Relaxed structures: I4/mmm NbGa3(001) on Im-3m W(110)

3 cells of NbGa3(001) on 6 of W(110), with [110] along [1-1-1]; the film is strained by +2.4% and −3.5% in the plane and +0.4% along its normal. The learned potential PET-MAD placed the film on the substrate, for up to three pairs of terminations. DFT then relaxed up to 6 Å on each side of the interface, with the rest of the substrate held and the rest of the film rigid, and the same atoms of each slab alone.

The interface (27 Ga, 9 Nb and 36 W atoms), relaxed in r2SCAN+rVV10:
72
Lattice="5.4713 0 0 -2.7356 7.7376 0 0 0 38.4" pbc="T T F"
W 0.913 1.292 6.964
W 3.648 1.292 6.964
W 0.001 3.872 6.964
W 2.737 3.872 6.964
W -0.911 6.451 6.964
W 1.825 6.451 6.964
W 0.001 0.001 9.115
W 2.737 0.001 9.115
W -0.911 2.58 9.115
W 1.825 2.58 9.115
W -1.823 5.16 9.115
W 0.913 5.16 9.115
W 0.912 1.29 11.343
W 3.648 1.29 11.343
W 0 3.869 11.343
W 2.736 3.869 11.343
W -0.912 6.448 11.343
W 1.824 6.448 11.343
W 2.735 0 13.577
W 5.471 0 13.573
W -0.91 2.576 13.577
W 1.824 2.582 13.576
W 0.911 5.156 13.576
W 3.645 5.162 13.577
W 0.925 1.283 15.81
W 3.658 1.286 15.807
W -0.009 3.866 15.809
W 2.743 3.871 15.808
W -0.925 6.452 15.806
W 1.808 6.454 15.81
W 5.469 -0.001 18.01
W 1.911 2.594 17.983
W 0.823 5.143 17.981
W 2.734 0 18.082
W -0.812 2.554 18.072
W 3.546 5.183 18.071
Ga 1.187 1.273 20.082
Ga 1.537 6.464 20.083
Ga 4.093 3.868 20.325
Nb 3.96 1.273 20.514
Nb 1.357 3.868 20.5
Nb -1.236 6.465 20.513
Ga 2.728 0 22.666
Ga 5.465 0 22.655
Ga -0.042 2.558 22.658
Ga 2.692 2.594 22.653
Ga 0.026 5.144 22.652
Ga 2.761 5.18 22.657
Ga 4.093 1.289 24.84
Ga 1.359 3.869 24.846
Ga -1.374 6.449 24.84
Nb 1.354 1.292 24.864
Nb 4.095 3.869 24.871
Nb 1.365 6.446 24.865
Ga 2.726 0.001 27.068
Ga 5.464 0.001 27.067
Ga -0.01 2.58 27.068
Ga 2.728 2.581 27.067
Ga -0.007 5.16 27.067
Ga 2.726 5.16 27.068
Nb 4.095 1.288 29.174
Nb 1.359 3.867 29.174
Nb -1.376 6.446 29.174
Ga 1.36 1.288 29.366
Ga 4.096 3.867 29.366
Ga 1.36 6.446 29.366
Ga 2.731 0 31.514
Ga 5.461 0.002 31.532
Ga -0.005 2.579 31.514
Ga 2.726 2.581 31.532
Ga -0.01 5.16 31.532
Ga 2.731 5.158 31.514

The strained slab of I4/mmm NbGa3(001) alone (27 Ga and 9 Nb atoms), relaxed in r2SCAN+rVV10:
36
Lattice="5.4713 0 0 -2.7356 7.7376 0 0 0 25.6" pbc="T T F"
Ga 1.341 1.291 7.132
Ga 4.078 3.87 7.133
Ga 1.341 6.449 7.13
Nb 4.076 1.29 7.63
Nb 1.342 3.871 7.63
Nb -1.394 6.449 7.63
Ga 2.71 0.002 9.691
Ga 5.446 0.002 9.68
Ga -0.027 2.581 9.691
Ga 2.709 2.581 9.679
Ga -0.026 5.161 9.68
Ga 2.708 5.16 9.692
Ga 4.076 1.291 11.846
Ga 1.341 3.87 11.847
Ga -1.395 6.449 11.847
Nb 1.341 1.291 11.949
Nb 4.077 3.87 11.949
Nb 1.341 6.449 11.948
Ga 2.707 0.002 14.127
Ga 5.445 0.003 14.127
Ga -0.029 2.582 14.127
Ga 2.71 2.582 14.127
Ga -0.026 5.161 14.127
Ga 2.707 5.161 14.127
Nb 4.076 1.289 16.233
Nb 1.341 3.868 16.233
Nb -1.395 6.447 16.233
Ga 1.341 1.289 16.426
Ga 4.077 3.868 16.426
Ga 1.341 6.447 16.426
Ga 2.712 0.001 18.573
Ga 5.443 0.003 18.592
Ga -0.023 2.58 18.573
Ga 2.707 2.582 18.592
Ga -0.029 5.161 18.592
Ga 2.712 5.16 18.573

The interface (27 Ga, 9 Nb and 36 W atoms), relaxed in r2SCAN+rVV10:
72
Lattice="5.4713 0 0 -2.7356 7.7376 0 0 0 38.4" pbc="T T F"
W 0.913 1.292 6.908
W 3.648 1.292 6.908
W 0.001 3.872 6.908
W 2.737 3.872 6.908
W -0.911 6.451 6.908
W 1.825 6.451 6.908
W 0.001 0.001 9.059
W 2.737 0.001 9.059
W -0.911 2.58 9.059
W 1.825 2.58 9.059
W -1.823 5.16 9.059
W 0.913 5.16 9.059
W 0.912 1.29 11.287
W 3.648 1.29 11.287
W 0 3.869 11.287
W 2.736 3.869 11.287
W -0.912 6.448 11.287
W 1.824 6.448 11.287
W 2.732 0.006 13.52
W 5.469 0.004 13.519
W -0.908 2.574 13.52
W 1.826 2.575 13.519
W 0.914 5.156 13.517
W 3.645 5.161 13.517
W 2.744 3.847 15.74
W 0.001 3.86 15.734
W -0.913 6.458 15.734
W 1.815 6.471 15.74
W 0.912 1.29 15.795
W 3.648 1.29 15.773
W 0.926 5.163 17.885
W 3.633 5.154 17.886
W -0.857 2.608 18.016
W 1.869 2.608 17.994
W -0.055 7.71 18.017
W 2.69 7.71 17.996
Ga 0.915 1.291 20.161
Ga 3.65 1.291 20.151
Ga 0.758 3.883 20.188
Ga 3.567 3.862 20.208
Ga -1.658 6.436 20.186
Ga 1.005 6.457 20.206
Nb 5.061 0.004 22.327
Nb 2.243 2.578 22.327
Ga -0.486 2.586 22.378
Nb -0.45 5.16 22.385
Ga 2.286 5.16 22.352
Ga -0.416 7.734 22.378
Ga 0.917 1.291 24.569
Ga 3.653 1.291 24.563
Ga 0.925 3.867 24.572
Ga 3.651 3.877 24.569
Ga 0.919 6.443 24.569
Ga -1.826 6.453 24.572
Nb 2.284 0.002 26.701
Nb -0.451 2.581 26.701
Nb 2.284 5.16 26.701
Ga 5.021 0.001 26.846
Ga 2.286 2.581 26.846
Ga -0.45 5.16 26.846
Ga 0.919 1.292 28.953
Ga 3.656 1.293 28.951
Ga 0.921 3.872 28.951
Ga 3.655 3.871 28.953
Ga -1.815 6.452 28.951
Ga 0.919 6.45 28.953
Nb 5.023 0.002 30.988
Nb 2.288 2.581 30.988
Nb -0.448 5.16 30.988
Ga -0.444 2.577 31.565
Ga 2.292 5.157 31.565
Ga -0.444 7.736 31.565

The strained slab of I4/mmm NbGa3(001) alone (27 Ga and 9 Nb atoms), relaxed in r2SCAN+rVV10:
36
Lattice="5.4713 0 0 -2.7356 7.7376 0 0 0 25.6" pbc="T T F"
Ga 0.915 1.295 7.141
Ga 3.651 1.295 7.149
Ga 0.914 3.873 7.144
Ga 3.652 3.873 7.134
Ga -1.82 6.454 7.142
Ga 0.914 6.454 7.131
Ga 2.282 0.005 9.284
Ga -0.453 2.585 9.287
Ga 2.283 5.164 9.278
Nb 5.018 0.005 9.4
Nb 2.283 2.584 9.401
Nb -0.453 5.164 9.398
Ga 0.915 1.295 11.583
Ga 3.65 1.295 11.578
Ga 0.916 3.874 11.577
Ga 3.651 3.874 11.582
Ga -1.821 6.453 11.577
Ga 0.915 6.453 11.582
Nb 2.282 0.005 13.736
Nb -0.453 2.584 13.736
Nb 2.282 5.163 13.736
Ga 5.019 0.005 13.88
Ga 2.283 2.584 13.88
Ga -0.452 5.163 13.88
Ga 0.917 1.295 15.987
Ga 3.654 1.297 15.986
Ga 0.919 3.876 15.986
Ga 3.652 3.875 15.987
Ga -1.817 6.455 15.986
Ga 0.917 6.454 15.987
Nb 5.021 0.005 18.023
Nb 2.285 2.584 18.023
Nb -0.45 5.164 18.023
Ga 2.289 0.002 18.6
Ga -0.446 2.581 18.6
Ga 2.289 5.16 18.6
